Relaxed structures: P42/mnm ZnF2(110) on P63mc AlN(10-10)

3 cells of ZnF2(110) on 4 of AlN(10-10), with [001] along [1-210]; the film is strained by +0.1% and −1.0% in the plane and +0.6% along its normal. The learned potential PET-MAD placed the film on the substrate, for up to three pairs of terminations. DFT then relaxed up to 6 Å on each side of the interface, with the rest of the substrate held and the rest of the film rigid, and the same atoms of each slab alone.

The interface (56 Al, 72 F, 56 N and 36 Zn atoms), relaxed in r2SCAN+rVV10:
220
Lattice="3.1016 0 0 0 19.8872 0 0 0 51.2" pbc="T T F"
N 3.1 3.088 6.632
N 3.1 8.06 6.632
N 3.1 13.031 6.632
N 3.1 18.003 6.632
Al 3.099 4.838 6.828
Al 3.099 9.81 6.828
Al 3.099 14.782 6.828
Al 3.099 19.753 6.828
Al 1.55 2.504 7.398
Al 1.55 7.476 7.398
Al 1.55 12.448 7.398
Al 1.55 17.42 7.398
N 1.548 0.605 7.461
N 1.548 5.576 7.461
N 1.548 10.548 7.461
N 1.548 15.52 7.461
N 1.55 3.065 9.271
Al 1.55 4.949 9.307
N 1.55 8.037 9.271
Al 1.55 9.921 9.307
N 1.55 13.008 9.271
Al 1.55 14.893 9.307
N 1.55 17.98 9.271
Al 1.55 19.865 9.307
N 3.1 0.586 10.158
Al 3.1 2.49 10.154
N 3.1 5.558 10.158
Al 3.1 7.461 10.154
N 3.1 10.53 10.158
Al 3.1 12.433 10.154
N 3.1 15.502 10.158
Al 3.1 17.405 10.154
N 0 3.066 11.952
Al 0 4.963 11.952
N 0 8.038 11.952
Al 0 9.935 11.952
N 0 13.01 11.952
Al 0 14.907 11.952
N 0 17.981 11.952
Al 0 19.879 11.952
N 1.551 0.58 12.847
Al 1.551 2.478 12.847
N 1.551 5.552 12.847
Al 1.551 7.449 12.847
N 1.551 10.524 12.847
Al 1.551 12.421 12.847
N 1.551 15.496 12.847
Al 1.551 17.393 12.847
N 1.551 3.066 14.638
Al 1.551 4.963 14.638
N 1.551 8.038 14.638
Al 1.551 9.935 14.638
N 1.551 13.01 14.638
Al 1.551 14.907 14.638
N 1.551 17.981 14.638
Al 1.551 19.879 14.638
N 0 0.58 15.534
Al 0 2.478 15.534
N 0 5.552 15.534
Al 0 7.449 15.534
N 0 10.524 15.534
Al 0 12.421 15.534
N 0 15.496 15.534
Al 0 17.393 15.534
N 0 3.066 17.324
Al 0 4.963 17.324
N 0 8.038 17.324
Al 0 9.935 17.324
N 0 13.01 17.324
Al 0 14.907 17.324
N 0 17.981 17.324
Al 0 19.879 17.324
N 1.551 0.58 18.22
Al 1.551 2.478 18.22
N 1.551 5.552 18.22
Al 1.551 7.449 18.22
N 1.551 10.524 18.22
Al 1.551 12.421 18.22
N 1.551 15.496 18.22
Al 1.551 17.393 18.22
Al 1.552 0.021 20.049
N 1.552 3.035 20.012
Al 1.552 4.952 20.01
N 1.551 8.034 20.003
Al 1.551 9.914 20.009
N 1.551 13.028 20.009
Al 1.551 14.926 19.999
N 1.552 17.999 20.031
Al 0.001 2.481 20.916
N 0.001 5.525 20.858
Al 0.001 7.407 20.884
N 0 10.525 20.899
Al 0 12.401 20.868
N 0.001 15.528 20.889
Al 0.001 17.435 20.922
N 0.001 0.567 20.992
Al 0.001 14.872 22.638
N 0.002 3.066 22.698
Al 0.001 5 22.725
N 0.001 8.045 22.665
Al 0 9.899 22.696
N 0 12.998 22.673
N 0.001 18.01 22.783
Al 0.002 0.06 22.851
Al 1.552 2.561 23.544
N 1.552 5.56 23.464
Al 1.552 7.337 23.454
Al 1.551 12.353 23.477
N 1.552 15.459 23.491
Al 1.552 17.316 23.54
N 1.551 10.527 23.555
N 1.552 0.668 23.746
F 1.556 8.018 25.104
F 1.555 3.23 25.194
F 1.551 12.889 25.159
Zn 1.556 14.848 25.314
F 1.555 17.416 25.317
Zn 1.543 10.119 25.452
Zn 1.556 0.505 25.724
F 0.005 19.14 26.291
F 0.009 5.498 26.422
F 0.005 15.332 26.395
F 0.006 1.615 26.49
F 3.094 10.502 26.482
Zn 0.007 3.58 26.658
Zn 1.562 6.841 26.818
Zn 0.008 17.376 26.952
F 0.012 7.953 27.265
F 1.559 3.494 27.903
F 1.559 16.842 27.951
F 1.564 13.13 28.645
F 1.562 19.673 28.597
F 1.564 6.258 28.732
F 0.011 1.899 29.822
F 0.014 11.001 29.767
Zn 0.013 13.132 29.817
F 0.011 15.192 29.848
F 0.013 8.499 29.929
Zn 0.012 19.765 29.859
Zn 1.562 3.171 29.951
Zn 0.013 6.448 29.973
Zn 1.564 9.787 29.987
Zn 1.562 16.443 30.007
F 0.011 17.739 29.962
F 0.012 4.447 30.056
F 1.564 6.499 31.258
F 1.564 13.128 31.258
F 1.564 19.757 31.258
F 1.564 3.18 31.963
F 1.564 9.81 31.963
F 1.564 16.439 31.963
F 0.013 1.171 33.278
Zn 0.013 3.183 33.277
F 0.014 5.194 33.276
Zn 1.564 6.497 33.277
F 0.013 7.8 33.278
Zn 0.013 9.812 33.277
F 0.014 11.823 33.276
Zn 1.564 13.126 33.277
F 0.013 14.429 33.278
Zn 0.013 16.441 33.277
F 0.014 18.452 33.276
Zn 1.564 19.755 33.277
F 1.564 3.184 34.591
F 1.564 9.813 34.591
F 1.564 16.442 34.591
F 1.564 6.495 35.295
F 1.564 13.124 35.295
F 1.564 19.753 35.295
F 0.014 1.88 36.608
Zn 1.564 3.183 36.609
F 0.013 4.486 36.61
Zn 0.013 6.497 36.609
F 0.014 8.509 36.608
Zn 1.564 9.812 36.609
F 0.013 11.115 36.61
Zn 0.013 13.126 36.609
F 0.014 15.138 36.608
Zn 1.564 16.441 36.609
F 0.013 17.744 36.61
Zn 0.013 19.755 36.609
F 1.564 6.499 37.923
F 1.564 13.128 37.923
F 1.564 19.757 37.923
F 1.564 3.18 38.628
F 1.564 9.81 38.628
F 1.564 16.439 38.628
F 0.015 1.178 39.934
Zn 0.015 3.181 39.9
F 0.015 5.185 39.931
F 0.015 7.807 39.934
Zn 0.015 9.81 39.9
F 0.015 11.814 39.931
F 0.015 14.436 39.934
Zn 0.015 16.439 39.9
F 0.015 18.443 39.931
Zn 1.565 6.496 39.98
Zn 1.565 13.125 39.98
Zn 1.565 19.754 39.98
F 1.565 3.182 41.222
F 1.565 9.811 41.222
F 1.565 16.44 41.222
F 1.564 6.501 41.983
F 1.564 13.13 41.983
F 1.564 19.759 41.983
Zn 1.568 3.185 43.19
Zn 1.568 9.814 43.19
Zn 1.568 16.443 43.19
F 0.018 1.954 43.403
F 0.016 4.416 43.402
Zn 0.015 6.498 43.423
F 0.018 8.583 43.403
F 0.016 11.045 43.402
Zn 0.015 13.128 43.423
F 0.018 15.212 43.403
F 0.016 17.674 43.402
Zn 0.015 19.757 43.423
F 1.565 6.499 44.572
F 1.565 13.128 44.572
F 1.565 19.757 44.572

The strained slab of P42/mnm ZnF2(110) alone (72 F and 36 Zn atoms), relaxed in r2SCAN+rVV10:
108
Lattice="3.1016 0 0 0 19.8872 0 0 0 33.6" pbc="T T F"
F 1.571 3.166 7.178
F 1.572 9.795 7.178
F 1.571 16.423 7.178
Zn 0.02 3.173 8.322
F 0.019 5.256 8.337
Zn 0.021 9.802 8.322
F 0.02 11.884 8.337
Zn 0.02 16.431 8.322
F 0.02 18.513 8.338
F 0.019 1.092 8.361
F 0.019 7.721 8.361
F 0.02 14.35 8.361
Zn 1.57 6.486 8.565
Zn 1.571 13.115 8.565
Zn 1.571 19.744 8.565
F 1.57 3.18 9.762
F 1.57 9.81 9.762
F 1.57 16.438 9.762
F 1.57 6.475 10.521
F 1.57 13.104 10.521
F 1.57 19.733 10.521
F 0.018 1.854 11.802
Zn 1.569 3.168 11.762
F 0.018 4.48 11.813
Zn 0.018 6.481 11.847
F 0.019 8.482 11.8
Zn 1.569 9.796 11.762
F 0.019 11.109 11.812
Zn 0.019 13.11 11.847
F 0.019 15.111 11.8
Zn 1.569 16.426 11.762
F 0.019 17.738 11.812
Zn 0.019 19.739 11.847
F 1.569 6.483 13.116
F 1.569 13.112 13.116
F 1.569 19.741 13.116
F 1.569 3.165 13.82
F 1.569 9.794 13.82
F 1.569 16.423 13.82
F 0.018 1.155 15.135
Zn 0.019 3.167 15.134
F 0.019 5.178 15.133
Zn 1.569 6.481 15.134
F 0.018 7.784 15.135
Zn 0.019 9.796 15.134
F 0.019 11.807 15.133
Zn 1.569 13.11 15.134
F 0.018 14.413 15.135
Zn 0.019 16.425 15.134
F 0.019 18.436 15.133
Zn 1.569 19.739 15.134
F 1.569 3.169 16.448
F 1.569 9.798 16.448
F 1.569 16.427 16.448
F 1.569 6.479 17.152
F 1.569 13.108 17.152
F 1.569 19.737 17.152
F 0.019 1.864 18.466
Zn 1.569 3.167 18.466
F 0.018 4.47 18.468
Zn 0.019 6.481 18.466
F 0.019 8.493 18.466
Zn 1.569 9.796 18.466
F 0.018 11.099 18.468
Zn 0.019 13.11 18.466
F 0.019 15.122 18.466
Zn 1.569 16.425 18.466
F 0.018 17.728 18.468
Zn 0.019 19.739 18.466
F 1.569 6.483 19.781
F 1.569 13.112 19.781
F 1.569 19.741 19.781
F 1.569 3.165 20.485
F 1.569 9.794 20.485
F 1.569 16.423 20.485
F 0.02 1.162 21.791
Zn 0.02 3.165 21.757
F 0.02 5.169 21.789
Zn 1.57 6.48 21.837
F 0.02 7.791 21.791
Zn 0.02 9.794 21.757
F 0.02 11.798 21.789
Zn 1.57 13.11 21.837
F 0.02 14.42 21.791
Zn 0.02 16.423 21.757
F 0.02 18.427 21.789
Zn 1.57 19.738 21.837
F 1.57 3.166 23.079
F 1.57 9.795 23.079
F 1.57 16.424 23.079
F 1.569 6.485 23.841
F 1.569 13.114 23.841
F 1.569 19.743 23.841
Zn 1.573 3.169 25.047
Zn 1.573 9.798 25.047
Zn 1.573 16.427 25.047
F 0.023 1.938 25.26
F 0.021 4.4 25.259
Zn 0.02 6.483 25.28
F 0.023 8.568 25.26
F 0.021 11.029 25.259
Zn 0.02 13.112 25.28
F 0.023 15.197 25.26
F 0.021 17.658 25.259
Zn 0.02 19.741 25.28
F 1.57 6.483 26.429
F 1.57 13.112 26.429
F 1.57 19.741 26.429
